Relaxed structures from a DFT study of these cases:
- an O vacancy with added 2 H near the interface of orthorhombic Hf0.5Zr0.5O2(100) on amorphous SiO2
- an O vacancy near the interface of orthorhombic Hf0.5Zr0.5O2(100) on amorphous SiO2

They can include metastable forms and reference structures, such as a clean host or a free molecule. Learned potentials proposed many of the starting structures, and made any amorphous part.

A periodic cell (H2Hf25O173Si37Zr25, charge +2), relaxed in r2SCAN:
262
Lattice="11.3069 0 0 0.0483 11.343 0 0 0 25.8547" pbc="T T T"
O 11.155 10.273 0.027
O 2.853 6.001 0.119
O 6.7 1.067 0.152
O 4.928 7.656 0.224
O 9.278 1.866 0.265
O 0.321 6.767 0.284
O 7.245 8.84 0.254
O 4.854 4.102 0.384
O 2.418 10.907 0.363
Zr 2.408 1.829 0.931
Zr 9.093 4.107 0.911
Hf 1.076 4.958 0.888
Hf 3.531 9.278 1.01
Zr 11.267 8.595 1.158
Hf 5.896 2.768 1.336
Zr 4.619 5.83 1.254
Zr 6.802 10.693 1.255
Hf 10.444 0.603 1.415
Hf 8.21 7.39 1.373
O 8.771 10.734 1.74
O 4.234 1.595 1.782
O 10.898 3.688 1.808
O 6.569 6.191 1.839
O 1.839 8.438 1.853
O 7.668 3.321 2.411
O 2.011 3.409 2.428
O 5.299 10.092 2.405
O 0.909 1.093 2.461
O 9.885 7.929 2.538
O 3.184 5.591 2.631
O 8.874 5.608 2.572
O 6.471 1.023 2.737
O 4.133 7.931 2.669
O 11.022 10.23 2.675
O 0.678 6.14 2.927
O 5.268 4.029 2.994
O 7.461 8.659 2.973
O 2.985 10.742 3.045
O 9.768 1.618 3.102
Zr 4.578 0.512 3.605
Zr 0.242 2.856 3.585
Zr 7.035 5.121 3.617
Zr 2.384 7.33 3.583
Zr 9.238 9.707 3.688
Hf 7.932 1.817 3.994
Hf 3.407 4.083 3.979
Hf 10.278 6.312 3.983
Hf 5.623 8.599 3.953
Hf 1.232 10.896 3.969
O 3.473 1.993 4.466
O 10.306 4.249 4.497
O 5.804 6.534 4.47
O 1.227 8.805 4.491
O 8.069 11.105 4.528
O 7.282 3.564 5.048
O 9.553 8.103 5.047
O 5.039 10.347 5.042
O 0.491 1.297 5.051
O 2.739 5.821 5.1
O 1.657 3.569 5.214
O 8.44 5.847 5.223
O 6.159 1.305 5.33
O 3.953 8.086 5.319
O 10.68 10.402 5.262
O 4.672 4.266 5.702
O 0.154 6.532 5.713
O 6.945 8.83 5.69
O 2.442 11.087 5.744
O 9.145 2.024 5.758
Zr 0.046 8.653 6.232
Zr 2.294 1.815 6.265
Zr 9.102 4.093 6.258
Zr 4.568 6.332 6.258
Zr 6.835 10.899 6.276
Hf 10.354 0.648 6.598
Hf 5.86 2.895 6.625
Hf 1.345 5.143 6.605
Hf 8.105 7.448 6.572
Hf 3.631 9.693 6.625
O 10.941 3.98 7.136
O 6.405 6.286 7.14
O 1.902 8.537 7.103
O 4.128 1.779 7.188
O 8.665 10.858 7.192
O 9.863 7.988 7.649
O 0.803 1.171 7.654
O 7.622 3.461 7.713
O 3.118 5.671 7.68
O 5.38 10.258 7.674
O 11.045 10.235 7.821
O 1.985 3.413 7.914
O 8.77 5.727 7.85
O 6.52 1.18 7.977
O 4.216 8.034 8.017
O 0.715 6.282 8.348
O 9.756 1.775 8.431
O 5.255 4.006 8.399
O 7.488 8.602 8.382
O 3.026 10.859 8.392
Zr 2.39 7.458 8.827
Zr 4.719 0.671 8.931
Zr 0.154 2.938 8.924
Zr 6.969 5.238 8.886
Zr 9.219 9.747 8.869
Hf 10.167 6.473 9.189
Hf 1.174 10.944 9.156
Hf 7.916 1.96 9.317
Hf 3.433 4.086 9.269
Hf 5.689 8.745 9.347
O 10.274 4.419 9.745
O 1.243 8.855 9.67
O 5.727 6.637 9.754
O 3.5 2.013 9.967
O 8.31 11.308 10.027
O 0.549 1.335 10.25
O 2.785 5.898 10.263
O 9.601 8.175 10.264
O 10.695 10.425 10.347
O 5.142 10.516 10.264
O 7.319 3.738 10.394
O 8.374 6.034 10.459
O 6.191 1.494 10.628
O 1.652 3.677 10.562
O 4.075 8.286 10.94
O 4.676 4.282 11.035
O 9.144 2.242 11.138
O 0.074 6.587 11.074
O 6.995 8.947 11.063
O 2.169 10.982 11.093
Zr 4.557 6.353 11.402
Zr 0.109 8.745 11.44
Zr 2.196 1.698 11.515
Zr 9.099 4.308 11.461
Hf 9.853 0.433 11.609
Zr 6.689 10.981 11.702
Hf 1.357 5.314 11.788
Hf 8.194 7.588 11.956
Hf 6.028 3.042 12.085
O 10.993 3.969 12.252
O 1.781 8.426 12.324
Hf 3.251 9.765 12.284
O 6.299 6.323 12.423
O 8.411 11.101 12.626
H 0.479 1.853 12.69
O 3.436 0.838 12.938
O 2.968 6.098 12.875
O 9.844 8.39 12.874
O 8.919 5.798 13.015
O 10.956 10.588 12.975
O 6.039 1.24 13.124
O 5.171 10.317 13.131
O 2.144 3.377 13.175
O 7.694 3.706 13.214
Si 0.466 3.331 13.541
O 4.705 3.441 13.537
Si 4.774 0.451 13.813
O 7.304 8.119 13.756
Si 6.269 6.944 13.978
Si 10.307 9.493 14.021
O 0.74 4.978 14.094
Si 8.138 4.97 14.207
O 2.767 9.833 14.245
O 4.724 7.242 14.324
Si 3.362 3.608 14.366
H 11.282 5.421 14.483
Si 3.287 6.468 14.467
O 11.024 2.556 14.691
O 0.272 8.843 14.759
O 6.84 5.706 14.854
O 3.357 5.019 15.149
O 9.168 9.708 15.138
Si 1.823 8.977 15.222
O 2.317 7.422 15.274
O 4.701 0.665 15.42
O 2.92 2.478 15.43
O 9.174 4.869 15.442
O 0.342 0.295 15.952
Si 11.064 1.787 16.113
Si 4.089 1.856 16.38
O 9.523 7.374 16.383
O 9.518 1.649 16.531
O 5.119 3.11 16.542
Si 9.179 8.966 16.604
O 1.72 9.578 16.736
Si 9.536 5.801 16.768
O 0.583 2.725 17.142
O 10.956 5.184 17.233
Si 0.483 10.535 17.167
O 7.537 3.066 17.386
O 7.745 9.117 17.379
O 10.4 9.7 17.391
Si 6.061 3.533 17.795
O 3.596 1.445 17.867
Si 8.78 2.18 17.863
O 8.583 5.542 18.01
Si 11.204 3.829 18.118
O 6.072 5.11 18.192
O 0.667 0.093 18.493
O 8.266 0.898 18.674
O 9.842 3.115 18.667
Si 7.065 8.887 18.866
Si 7.341 5.785 18.993
O 5.566 2.655 19.056
O 5.455 9.003 19.154
O 7.345 7.358 19.267
Si 4.211 1.822 19.35
O 0.831 4.212 19.353
O 1.318 6.838 19.652
O 0.684 9.36 19.905
O 7.767 9.945 19.859
Si 8.488 0.007 19.998
Si 0.324 10.916 19.982
O 4.599 0.464 20.103
O 10.077 11.073 20.267
O 3.304 2.66 20.414
O 7.523 5.045 20.412
Si 1.23 5.385 20.369
O 3.121 8.651 20.448
Si 1.574 8.19 20.516
Si 4.724 8.749 20.604
O 2.692 5.116 20.974
O 1.047 0.399 21.114
O 7.967 0.868 21.233
O 5.135 4.332 21.194
O 5.258 7.405 21.34
Si 3.62 3.902 21.445
O 0.201 5.482 21.625
Si 4.68 0.12 21.692
Si 6.635 4.599 21.69
O 5.12 9.907 21.674
O 0.989 7.946 22.017
O 7.274 3.241 22.263
O 3.279 0.332 22.417
Si 7.231 1.644 22.401
O 5.722 1.077 22.476
Si 1.712 0.616 22.554
O 6.538 5.74 22.842
Si 0.428 6.613 22.772
Si 5.5 6.987 22.886
O 3.43 3.656 23.043
O 1.437 2.107 23.128
O 4.111 6.66 23.64
O 10.382 6.746 23.644
O 6.19 8.193 23.749
O 1.193 10.909 23.665
O 8.052 1.345 23.773
O 1.606 6.234 23.802
Si 2.535 2.831 24.112
Si 2.823 6.936 24.616
O 3.32 1.719 24.974
O 2.659 8.465 25.129
Si 10.172 6.432 25.232
Si 5.872 8.671 25.236
Si 1.11 11.096 25.246
Si 7.901 1.887 25.258
O 1.866 3.57 25.458
O 10.666 4.78 25.489
O 7.418 3.394 25.617
O 5.195 10.098 25.616
O 0.574 1.223 25.779
O 8.624 5.89 25.8
O 9.664 7.977 25.83

A periodic cell (H2Hf25O173Si37Zr25, charge -2), relaxed in r2SCAN:
262
Lattice="11.3069 0 0 0.0483 11.343 0 0 0 25.8547" pbc="T T T"
O 9.672 7.986 0.002
O 11.182 10.259 0.022
O 6.721 1.051 0.123
O 2.865 6.007 0.149
O 9.296 1.854 0.235
O 4.927 7.645 0.23
O 7.247 8.84 0.248
O 0.336 6.782 0.305
O 4.875 4.122 0.372
O 2.434 10.926 0.377
Zr 9.095 4.114 0.935
Zr 2.4 1.842 0.961
Hf 1.083 4.977 0.965
Hf 3.541 9.316 1.105
Zr 11.279 8.602 1.199
Hf 5.893 2.772 1.336
Zr 4.628 5.83 1.303
Zr 6.822 10.697 1.282
Hf 10.445 0.606 1.436
Hf 8.212 7.394 1.401
O 8.786 10.733 1.72
O 4.236 1.591 1.761
O 10.897 3.67 1.806
O 6.582 6.189 1.837
O 1.846 8.434 1.872
O 7.667 3.312 2.4
O 2.002 3.406 2.419
O 5.303 10.076 2.408
O 0.921 1.082 2.46
O 3.166 5.576 2.644
O 8.879 5.602 2.564
O 9.894 7.92 2.558
O 6.463 1.022 2.715
O 4.139 7.907 2.666
O 11.017 10.233 2.682
O 0.67 6.11 2.916
O 5.262 4.034 2.968
O 7.466 8.666 2.952
O 2.992 10.706 3.014
O 9.761 1.614 3.089
Zr 4.587 0.507 3.634
Zr 0.237 2.848 3.625
Zr 2.405 7.324 3.642
Zr 7.043 5.111 3.651
Zr 9.255 9.688 3.743
Hf 7.925 1.805 4.021
Hf 3.403 4.075 4.019
Hf 10.282 6.294 4.024
Hf 5.635 8.584 3.98
Hf 1.238 10.877 3.998
O 3.457 1.98 4.425
O 5.8 6.518 4.444
O 10.299 4.227 4.495
O 1.22 8.787 4.484
O 8.054 11.091 4.492
O 0.477 1.282 5.043
O 7.266 3.548 5.041
O 5.033 10.332 5.03
O 2.727 5.808 5.112
O 9.545 8.086 5.056
O 1.647 3.557 5.202
O 8.45 5.819 5.21
O 6.149 1.288 5.295
O 3.926 8.071 5.266
O 10.703 10.377 5.271
O 9.137 1.995 5.742
O 4.653 4.242 5.691
O 0.162 6.515 5.701
O 6.939 8.799 5.661
O 2.442 11.069 5.716
Zr 2.273 1.807 6.305
Zr 9.074 4.072 6.316
Zr 4.549 6.336 6.307
Zr 0.051 8.63 6.304
Zr 6.819 10.89 6.308
Hf 10.341 0.626 6.649
Hf 8.098 7.419 6.615
Hf 3.613 9.669 6.643
Hf 5.819 2.863 6.668
Hf 1.337 5.13 6.668
O 4.106 1.708 7.137
O 6.404 6.22 7.094
O 1.903 8.514 7.116
O 8.673 10.787 7.118
O 10.916 3.965 7.151
O 9.879 7.938 7.645
O 5.38 10.207 7.649
O 0.816 1.128 7.653
O 7.595 3.419 7.708
O 3.114 5.653 7.684
O 8.746 5.681 7.845
O 6.47 1.162 7.932
O 1.961 3.395 7.878
O 4.245 7.961 7.878
O 11.037 10.222 7.85
O 0.719 6.249 8.344
O 7.487 8.529 8.317
O 9.72 1.722 8.4
O 5.204 3.946 8.395
O 3.022 10.779 8.384
Zr 2.484 7.406 8.923
Zr 9.194 9.739 8.914
Zr 4.697 0.64 9.009
Zr 0.156 2.88 8.976
Zr 6.915 5.198 8.95
Hf 10.181 6.391 9.216
Hf 1.199 10.854 9.233
Hf 7.873 1.915 9.344
Hf 5.679 8.68 9.303
Hf 3.382 4.012 9.357
O 5.651 6.572 9.687
O 1.218 8.785 9.669
O 10.227 4.33 9.792
O 8.096 11.22 9.788
O 3.456 1.984 9.868
O 0.495 1.2 10.221
O 9.577 8.139 10.236
O 5.124 10.425 10.246
O 2.703 5.811 10.27
O 7.242 3.691 10.416
O 8.383 5.968 10.435
O 10.675 10.364 10.389
O 1.513 3.571 10.512
O 6.122 1.431 10.613
O 3.863 8.175 10.577
O 6.988 8.9 10.927
O 11.293 6.529 11.031
O 9.091 2.167 11.08
O 4.591 4.262 11.069
O 2.297 10.894 11.2
Zr 9 4.246 11.541
Zr 4.414 6.369 11.493
Zr 0.115 8.662 11.456
Zr 6.794 10.951 11.626
Hf 10.147 0.55 11.714
Zr 2.116 1.666 11.663
Hf 1.161 5.176 11.94
Hf 8.242 7.581 11.863
Hf 5.778 2.987 12.203
O 6.366 6.415 12.172
O 1.787 8.303 12.348
Hf 3.354 9.515 12.323
O 8.574 10.938 12.36
O 10.822 3.888 12.501
O 4.02 1.487 12.707
O 2.914 5.92 12.856
O 9.889 8.305 12.903
O 8.783 5.853 13.022
O 11.069 10.466 12.995
O 2.055 3.415 13.062
O 5.13 10.495 13.056
O 6.427 1.241 13.216
Si 0.139 2.443 13.193
O 7.427 3.856 13.227
O 4.604 7.785 13.219
H 1.511 1.119 13.4
H 10.048 1.607 13.387
O 7.277 8.345 13.535
Si 6.099 7.285 13.581
Si 4.994 0.639 13.724
O 4.67 3.726 13.726
O 0.688 5.936 13.789
Si 10.347 9.424 14.015
Si 7.798 5.185 14.153
O 2.729 9.926 14.204
Si 3.159 3.633 14.297
Si 2.164 6.196 14.346
O 6.505 6.091 14.646
O 0.16 2.755 14.787
O 0.278 8.842 14.871
O 9.191 9.707 15.125
O 2.777 4.949 15.176
O 2.459 7.507 15.227
Si 1.861 9.018 15.201
O 4.836 0.777 15.352
O 2.932 2.434 15.384
O 8.682 5.008 15.507
O 0.37 0.348 15.994
Si 11.226 1.895 16.099
Si 4.147 1.931 16.294
O 9.627 1.842 16.434
O 9.511 7.405 16.421
O 5.118 3.225 16.553
Si 9.21 8.998 16.593
Si 9.427 5.814 16.704
O 1.776 9.619 16.738
O 10.838 5.078 17.034
Si 0.522 10.558 17.155
O 0.662 2.707 17.297
O 7.552 3.1 17.373
O 7.775 9.176 17.395
O 10.425 9.736 17.403
O 3.692 1.477 17.808
Si 8.831 2.233 17.773
Si 6.09 3.605 17.778
Si 11.168 3.87 18.078
O 8.679 5.628 18.121
O 6.14 5.179 18.198
O 0.724 0.064 18.523
O 8.336 0.902 18.54
O 9.831 3.14 18.683
Si 7.084 8.954 18.866
Si 7.386 5.856 19.022
O 5.601 2.739 19.06
O 5.466 9.066 19.16
Si 4.249 1.88 19.292
O 0.738 4.388 19.31
O 7.351 7.433 19.311
O 1.347 6.94 19.696
Si 8.489 0.11 19.932
O 7.763 10.04 19.858
O 0.6 9.401 20.044
Si 0.312 10.972 20.004
O 4.635 0.532 20.079
O 10.067 11.195 20.278
O 3.32 2.704 20.363
Si 1.208 5.474 20.37
O 7.518 5.125 20.455
O 3.112 8.784 20.455
Si 1.581 8.274 20.584
Si 4.724 8.828 20.604
O 2.661 5.13 20.957
O 1.032 0.46 21.137
O 7.928 1.034 21.116
O 5.113 4.394 21.202
Si 3.603 3.926 21.429
O 5.212 7.474 21.351
O 0.197 5.563 21.639
Si 4.689 0.196 21.668
Si 6.609 4.67 21.708
O 5.139 9.984 21.667
O 1.064 7.981 22.098
O 7.251 3.322 22.297
O 3.284 0.407 22.379
Si 7.238 1.72 22.374
O 5.735 1.138 22.462
Si 1.715 0.664 22.571
Si 0.455 6.649 22.825
O 6.508 5.814 22.851
Si 5.459 7.052 22.901
O 3.411 3.665 23.023
O 1.419 2.149 23.144
O 4.08 6.692 23.642
O 8.068 1.381 23.73
O 10.399 6.781 23.675
O 1.233 10.933 23.672
O 1.619 6.227 23.843
O 6.146 8.259 23.753
Si 2.529 2.861 24.138
Si 2.822 6.961 24.671
O 3.316 1.734 24.964
Si 7.916 1.886 25.245
O 2.654 8.489 25.159
Si 10.185 6.444 25.27
Si 5.854 8.686 25.27
Si 1.131 11.099 25.265
O 1.873 3.594 25.479
O 10.68 4.799 25.514
O 7.433 3.391 25.601
O 5.183 10.11 25.65
O 0.58 1.226 25.777
O 8.631 5.896 25.8

A periodic cell (H2Hf25O173Si37Zr25, charge -2), relaxed in r2SCAN:
262
Lattice="11.3069 0 0 0.0483 11.343 0 0 0 25.8547" pbc="T T T"
O 9.67 7.988 -0.001
O 11.174 10.261 0.02
O 6.719 1.054 0.118
O 9.294 1.857 0.235
O 2.86 6.005 0.156
O 4.924 7.646 0.231
O 7.246 8.843 0.247
O 0.333 6.784 0.3
O 4.878 4.128 0.366
O 2.429 10.924 0.37
Zr 9.091 4.116 0.932
Zr 2.396 1.844 0.962
Hf 1.077 4.979 0.964
Hf 3.541 9.319 1.098
Zr 11.278 8.605 1.196
Hf 5.893 2.777 1.332
Zr 4.628 5.831 1.307
Zr 6.821 10.701 1.277
Hf 10.443 0.612 1.435
Hf 8.213 7.398 1.4
O 8.783 10.74 1.717
O 4.234 1.599 1.756
O 10.894 3.673 1.803
O 6.582 6.196 1.835
O 1.846 8.438 1.867
O 7.666 3.319 2.394
O 2.001 3.415 2.417
O 5.302 10.083 2.401
O 0.92 1.09 2.456
O 8.88 5.609 2.561
O 9.893 7.928 2.557
O 6.461 1.029 2.711
O 3.17 5.585 2.652
O 4.138 7.917 2.662
O 11.017 10.24 2.675
O 0.67 6.116 2.911
O 7.466 8.674 2.949
O 5.262 4.043 2.962
O 2.993 10.716 3.003
O 9.76 1.621 3.086
Zr 4.585 0.517 3.628
Zr 0.236 2.858 3.624
Zr 7.043 5.123 3.65
Zr 2.406 7.334 3.64
Zr 9.254 9.7 3.739
Hf 7.924 1.816 4.018
Hf 3.407 4.084 4.022
Hf 10.284 6.305 4.023
Hf 5.636 8.594 3.976
Hf 1.239 10.886 3.991
O 3.463 1.993 4.423
O 5.801 6.53 4.44
O 10.302 4.24 4.49
O 1.219 8.799 4.478
O 8.052 11.102 4.487
O 0.478 1.293 5.037
O 7.267 3.562 5.038
O 5.035 10.345 5.025
O 2.727 5.82 5.115
O 9.546 8.101 5.056
O 1.651 3.565 5.205
O 8.451 5.834 5.205
O 6.148 1.303 5.295
O 3.925 8.082 5.257
O 10.705 10.39 5.261
O 9.138 2.01 5.734
O 4.657 4.258 5.69
O 0.164 6.528 5.698
O 6.937 8.813 5.66
O 2.449 11.087 5.698
Zr 2.273 1.817 6.306
Zr 9.075 4.087 6.311
Zr 4.546 6.353 6.304
Zr 0.051 8.649 6.301
Zr 6.823 10.908 6.308
Hf 10.347 0.64 6.639
Hf 8.103 7.44 6.613
Hf 3.623 9.689 6.632
Hf 5.825 2.878 6.671
Hf 1.342 5.143 6.666
O 4.102 1.741 7.149
O 10.92 3.975 7.142
O 6.407 6.232 7.086
O 1.908 8.539 7.106
O 8.674 10.809 7.11
O 0.816 1.15 7.648
O 9.882 7.96 7.644
O 7.6 3.437 7.707
O 3.117 5.676 7.686
O 5.386 10.232 7.652
O 8.754 5.703 7.834
O 11.027 10.241 7.84
O 6.464 1.188 7.931
O 1.964 3.413 7.893
O 4.253 7.987 7.869
O 0.725 6.264 8.332
O 7.493 8.547 8.317
O 3.026 10.814 8.339
O 9.728 1.733 8.38
O 5.202 3.966 8.399
Zr 6.912 5.224 8.924
Zr 2.48 7.439 8.91
Zr 9.194 9.778 8.922
Zr 4.69 0.665 9.008
Zr 0.15 2.906 8.972
Hf 10.194 6.438 9.201
Hf 1.211 10.857 9.224
Hf 7.904 1.903 9.347
Hf 5.686 8.724 9.3
Hf 3.381 4.03 9.375
O 1.156 8.774 9.63
O 5.67 6.612 9.676
O 10.236 4.372 9.768
O 8.034 11.212 9.755
O 3.441 1.993 9.93
O 0.519 1.238 10.218
O 9.575 8.175 10.243
O 5.125 10.47 10.249
O 2.714 5.844 10.268
O 7.26 3.711 10.408
O 8.382 5.993 10.404
O 10.668 10.428 10.411
O 1.5 3.623 10.522
O 6.133 1.483 10.618
O 3.869 8.221 10.553
O 6.98 8.922 10.949
O 9.179 2.193 11.031
O 11.305 6.553 11.015
O 2.32 10.809 11.027
O 4.62 4.3 11.058
Zr 9.011 4.278 11.481
Zr 4.429 6.426 11.468
Zr 0.104 8.695 11.46
Zr 2.039 1.665 11.661
Zr 6.79 10.976 11.658
Hf 10.303 0.596 11.827
Hf 8.227 7.57 11.844
Hf 1.208 5.246 11.926
Hf 5.888 3.055 12.126
O 6.372 6.384 12.164
O 1.804 8.306 12.3
Hf 3.338 9.587 12.296
O 8.556 11.142 12.361
O 10.799 4.077 12.53
H 0.885 0.535 12.603
O 2.977 5.901 12.851
O 9.895 8.156 12.912
O 3.511 1.014 12.964
O 8.761 5.832 12.999
O 10.938 10.32 13.044
O 6.137 1.274 13.142
O 2.033 3.392 13.091
O 5.185 10.395 13.101
Si 11.31 2.651 13.18
O 7.461 3.818 13.234
O 4.618 7.767 13.207
H 9.918 1.834 13.387
O 7.294 8.3 13.543
O 4.619 3.483 13.63
Si 6.103 7.255 13.577
Si 4.825 0.52 13.769
O 0.773 5.933 13.817
Si 7.811 5.165 14.147
Si 10.315 9.241 14.06
O 2.671 9.903 14.195
Si 3.155 3.556 14.3
Si 2.259 6.168 14.353
O 6.497 6.042 14.634
O 0.209 2.703 14.785
O 0.277 8.715 14.902
O 2.894 4.914 15.16
O 2.533 7.479 15.243
Si 1.861 8.961 15.205
O 9.163 9.578 15.151
O 4.803 0.696 15.408
O 2.909 2.398 15.428
O 8.694 4.985 15.501
O 0.366 0.302 15.984
Si 11.233 1.85 16.098
Si 4.13 1.875 16.324
O 9.632 1.813 16.421
O 9.523 7.347 16.495
O 5.118 3.163 16.561
Si 9.203 8.935 16.642
Si 9.429 5.753 16.731
O 1.767 9.576 16.74
O 10.836 5.008 17.045
Si 0.518 10.52 17.155
O 0.666 2.653 17.303
O 7.553 3.045 17.378
O 7.77 9.133 17.427
O 10.419 9.706 17.414
O 3.672 1.443 17.842
Si 8.833 2.175 17.771
Si 6.089 3.549 17.785
Si 11.169 3.806 18.095
O 8.674 5.547 18.14
O 6.139 5.123 18.206
O 0.715 0.04 18.516
O 8.345 0.837 18.532
O 9.835 3.067 18.694
Si 7.083 8.907 18.897
Si 7.382 5.801 19.035
O 5.603 2.691 19.072
O 5.468 9.026 19.183
Si 4.246 1.843 19.317
O 0.729 4.336 19.327
O 7.352 7.38 19.317
O 1.319 6.901 19.691
Si 8.492 0.067 19.94
O 7.77 9.992 19.886
O 0.611 9.377 20.029
Si 0.316 10.947 20.002
O 4.633 0.494 20.102
O 10.072 11.161 20.29
O 3.321 2.674 20.383
Si 1.197 5.437 20.375
O 7.517 5.083 20.473
O 3.109 8.725 20.452
Si 1.571 8.236 20.575
Si 4.716 8.783 20.62
O 2.659 5.108 20.948
O 1.044 0.438 21.129
O 7.927 1.005 21.111
O 5.109 4.373 21.204
Si 3.599 3.908 21.434
O 5.219 7.434 21.362
Si 4.685 0.156 21.689
Si 6.603 4.636 21.724
O 0.196 5.527 21.651
O 5.114 9.939 21.688
O 1.048 7.956 22.087
O 7.234 3.282 22.307
O 3.282 0.387 22.397
Si 7.24 1.68 22.38
O 5.745 1.082 22.481
Si 1.712 0.652 22.57
Si 0.45 6.627 22.827
O 6.505 5.777 22.87
Si 5.463 7.021 22.916
O 3.406 3.661 23.029
O 1.418 2.14 23.134
O 8.081 1.358 23.733
O 4.08 6.674 23.652
O 10.393 6.772 23.672
O 1.217 10.928 23.67
O 1.617 6.218 23.845
O 6.154 8.232 23.758
Si 2.521 2.855 24.137
Si 2.818 6.953 24.675
O 3.308 1.73 24.964
Si 7.917 1.883 25.241
O 2.653 8.484 25.152
Si 10.18 6.445 25.269
Si 5.855 8.681 25.269
Si 1.124 11.099 25.263
O 1.866 3.591 25.476
O 10.676 4.8 25.512
O 7.434 3.39 25.59
O 5.183 10.107 25.638
O 0.576 1.227 25.773
O 8.627 5.898 25.798
